Relaxed surfaces of AgIn2I3 (Pnma)

Miller indices refer to the conventional cell with roughly a = 9.8 Å, b = 4.7 Å, c = 19.5 Å. A slab's termination, or an adsorbate's site, needn't be the most stable one. Unless it was free, the lattice is the bulk crystal's, which may come from another functional.

A (101) slab (8 Ag, 24 I and 16 In atoms), relaxed in r2SCAN with the first 32 atoms held:
48
Lattice="4.7264 0 0 0 21.9703 0 0 0 34.6664" pbc="T T F"
I 3.545 12.68 11.999
I 1.182 1.755 12.118
I 1.182 16.763 12.205
Ag 1.182 14.011 12.857
Ag 3.545 7.959 12.994
I 3.545 5.208 13.646
I 3.545 20.216 13.733
I 1.182 9.29 13.852
In 3.545 16.746 14.774
In 3.545 1.627 14.93
Ag 1.182 20.11 15.313
In 3.545 11.623 15.427
I 1.182 13.973 15.722
In 1.182 6.384 16.015
I 1.182 0.461 16.992
I 1.182 17.945 17.132
I 3.545 8.456 17.535
I 3.545 3.969 17.674
In 3.545 20.016 18.651
I 3.545 12.428 18.944
In 1.182 14.778 19.239
Ag 3.545 6.291 19.354
In 1.182 2.804 19.737
In 1.182 9.655 19.893
I 3.545 17.111 20.815
I 1.182 6.185 20.933
I 1.182 21.193 21.02
Ag 1.182 18.442 21.672
Ag 3.545 12.39 21.81
I 3.545 2.676 22.548
I 3.545 9.638 22.462
I 1.182 13.721 22.667
In 1.182 1.583 8.083
I 3.545 3.877 8.875
I 3.545 21.165 8.959
I 3.545 8.035 10.132
Ag 3.545 1.549 10.541
In 1.182 10.392 10.712
In 1.182 5.422 11.064
In 1.182 19.951 11.241
In 3.545 6.45 23.425
In 3.545 20.979 23.602
In 3.545 16.008 23.954
Ag 1.182 2.882 24.125
I 1.182 18.366 24.535
I 1.182 5.236 25.707
I 1.182 0.554 25.791
In 3.545 2.848 26.584

A (101) slab (8 Ag, 24 I and 16 In atoms), relaxed in r2SCAN:
48
Lattice="4.7264 0 0 0 21.9703 0 0 0 31.8934" pbc="T T F"
I 3.545 0.993 7.907
I 3.545 15.741 7.946
I 1.182 5.144 8.148
Ag 3.545 3.659 8.713
In 3.545 18.932 9.141
In 3.545 12.206 9.301
Ag 1.182 15.6 9.471
In 3.545 7.223 9.765
I 1.182 9.733 9.791
In 1.182 1.609 10.092
I 1.182 17.956 11.182
I 1.182 13.51 11.411
I 3.545 4.093 11.754
I 3.545 21.361 11.91
In 3.545 15.597 12.981
I 3.545 8.022 13.143
In 1.182 10.365 13.306
Ag 3.545 1.798 13.412
In 1.182 5.213 14.03
In 1.182 20.354 14.029
I 1.182 1.771 15.037
I 3.545 12.676 15.014
I 1.182 16.754 15.238
Ag 1.182 13.988 15.875
Ag 3.545 7.982 16.018
I 3.545 5.216 16.656
I 1.182 9.295 16.879
I 3.545 20.199 16.856
In 3.545 1.616 17.865
In 3.545 16.758 17.864
Ag 1.182 20.173 18.482
In 3.545 11.605 18.588
I 1.182 13.948 18.75
In 1.182 6.374 18.912
I 1.182 0.609 19.984
I 1.182 17.878 20.14
I 3.545 8.46 20.482
I 3.545 4.014 20.711
In 3.545 20.361 21.801
I 3.545 12.237 22.102
In 1.182 14.747 22.128
Ag 3.545 6.371 22.423
In 1.182 9.764 22.592
In 1.182 3.038 22.752
Ag 1.182 18.312 23.18
I 3.545 16.827 23.745
I 1.182 6.23 23.948
I 1.182 20.978 23.987

A (001) slab (4 Ag, 12 I and 8 In atoms), relaxed in r2SCAN:
24
Lattice="4.7264 0 0 0 9.8661 0 0 0 35.138" pbc="T T F"
In 1.182 2.8 7.517
I 3.545 1.16 8.979
I 1.182 5.053 9.783
Ag 3.545 3.604 10.501
In 1.182 0.672 12.148
I 3.545 7.951 12.067
I 3.545 2.975 13.25
In 1.182 5.687 13.258
Ag 3.545 8.556 14.811
I 1.182 0.068 15.625
I 3.545 6.03 16.17
In 3.545 2.524 16.998
In 1.182 7.342 18.139
I 1.182 3.836 18.968
I 3.545 9.798 19.513
Ag 1.182 1.31 20.327
In 3.545 4.179 21.88
I 1.182 6.892 21.888
In 3.545 9.194 22.99
I 1.182 1.915 23.071
Ag 1.182 6.262 24.637
I 3.545 4.813 25.355
I 1.182 8.706 26.159
In 3.545 7.066 27.621

A (102) slab (16 Ag, 48 I and 32 In atoms), relaxed in r2SCAN with the first 40 atoms held:
96
Lattice="9.4529 0 0 0 27.8338 0 0 0 28.3167" pbc="T T F"
I 1.182 14.14 11.477
I 5.908 14.14 11.477
I 1.182 18.353 11.556
I 5.908 18.353 11.556
I 1.182 1.409 11.928
I 5.908 1.409 11.928
In 3.545 11.817 11.941
In 8.271 11.817 11.941
In 1.182 25.656 11.864
In 5.908 25.656 11.864
I 3.545 5.168 12.284
I 8.271 5.168 12.284
In 3.545 20.799 12.341
In 8.271 20.799 12.341
In 1.182 7.034 14.158
In 5.908 7.034 14.158
I 1.182 22.666 14.215
I 5.908 22.666 14.215
In 3.545 2.178 14.635
In 8.271 2.178 14.635
In 1.182 16.017 14.558
In 5.908 16.017 14.558
I 3.545 26.425 14.571
I 8.271 26.425 14.571
I 3.545 9.481 14.943
I 8.271 9.481 14.943
I 3.545 13.694 15.023
I 8.271 13.694 15.023
I 3.545 18.728 15.313
I 8.271 18.728 15.313
Ag 1.182 20.263 15.705
Ag 5.908 20.263 15.705
Ag 1.182 26.825 16.103
Ag 5.908 26.825 16.103
I 3.545 5.269 16.497
I 8.271 5.269 16.497
In 3.545 23.463 16.657
In 8.271 23.463 16.657
In 1.182 11.365 16.8
In 5.908 11.365 16.8
I 1.182 15.727 7.076
I 5.908 15.736 7.07
I 3.543 19.566 7.539
I 8.273 19.566 7.539
In 5.908 0.396 7.805
In 3.55 22.806 7.78
In 8.266 22.806 7.78
I 3.52 6.874 7.876
I 8.296 6.874 7.876
In 1.182 9.318 7.889
In 5.908 9.302 7.898
I 3.622 2.676 8.088
I 8.194 2.676 8.088
I 3.55 11.794 8.537
I 8.266 11.794 8.537
Ag 1.182 13.463 8.662
Ag 5.908 13.48 8.663
Ag 5.908 19.645 9.089
Ag 1.182 19.652 9.092
In 3.546 16.386 9.221
In 8.27 16.386 9.221
In 1.182 4.635 9.596
In 5.908 4.744 9.562
I 3.557 26.111 9.606
I 8.259 26.111 9.606
I 5.908 22.539 10
I 1.182 22.552 9.99
Ag 3.525 1.035 10.343
Ag 8.291 1.035 10.343
Ag 3.538 7.472 10.62
Ag 8.279 7.472 10.62
I 1.182 8.991 11.262
I 5.908 8.979 11.255
I 1.182 1.706 17.117
I 5.908 1.706 17.121
Ag 3.548 8.114 17.372
Ag 8.268 8.114 17.372
Ag 3.629 14.489 17.753
Ag 8.187 14.489 17.753
I 1.182 16.023 18.19
I 5.908 16.134 18.195
I 1.182 21.175 18.422
I 5.908 21.154 18.437
In 3.565 18.793 18.598
In 8.252 18.793 18.598
I 1.182 25.426 18.58
I 5.908 25.425 18.581
In 1.182 5.125 18.719
In 5.908 5.146 18.716
I 1.182 8.339 18.918
I 5.908 8.371 18.922
In 3.544 27.735 18.9
In 8.272 27.735 18.9
I 3.476 12.121 19.295
I 8.34 12.121 19.295
In 1.182 13.782 20.686

A (011) slab (12 Ag, 36 I and 24 In atoms), relaxed in r2SCAN:
72
Lattice="9.8661 0 0 0 20.1914 0 0 0 28.4619" pbc="T T F"
In 4.194 5.432 7.579
In 0.739 15.528 7.579
I 4.812 9.094 7.931
I 0.121 19.19 7.931
I 3.785 2.126 8.33
I 1.148 12.222 8.33
In 7.738 1.238 8.701
In 7.061 11.334 8.701
I 1.743 6.272 9.53
I 3.19 16.367 9.53
I 6.656 5.02 9.663
I 8.143 15.115 9.663
Ag 6.113 7.799 10.041
Ag 8.686 17.895 10.041
Ag 2.258 3.587 10.099
Ag 2.675 13.683 10.099
In 2.464 9.834 10.24
In 2.469 19.929 10.24
I 8.62 9.129 10.457
I 6.179 19.224 10.457
I 0.013 2.248 11.208
I 4.92 12.344 11.208
In 9.119 5.853 11.898
In 5.68 15.949 11.898
In 4.288 4.453 11.986
In 0.645 14.549 11.986
I 4.699 7.845 12.553
I 0.234 17.941 12.553
In 7.275 0.337 13.315
In 7.525 10.433 13.315
I 3.811 1.059 13.432
I 1.122 11.155 13.432
Ag 1.263 2.246 13.794
Ag 3.67 12.342 13.794
I 6.742 4.006 14.002
I 8.057 14.101 14.002
I 1.809 4.984 14.46
I 3.124 15.08 14.46
Ag 6.196 6.743 14.668
Ag 8.604 16.839 14.668
I 8.744 7.93 15.03
I 6.055 18.026 15.03
In 2.342 8.652 15.147
In 2.592 18.748 15.147
I 9.632 1.144 15.908
I 5.167 11.24 15.908
In 9.221 4.536 16.476
In 5.578 14.632 16.476
In 4.186 3.136 16.564
In 0.747 13.232 16.564
I 4.946 6.741 17.253
I 9.853 16.837 17.253
I 1.246 9.956 18.005
I 3.687 20.052 18.005
In 7.402 9.251 18.221
In 7.397 19.347 18.221
Ag 1.18 1.19 18.421
Ag 7.191 5.402 18.363
Ag 3.753 11.286 18.421
Ag 7.608 15.498 18.363
I 1.723 3.97 18.799
I 3.21 14.065 18.799
I 6.676 2.718 18.932
I 8.123 12.813 18.932
In 2.805 7.752 19.761
In 2.128 17.847 19.761
I 8.718 6.863 20.132
I 6.081 16.959 20.132
I 5.054 9.991 20.531
I 9.745 20.086 20.531
In 9.127 3.557 20.883
In 5.672 13.653 20.883
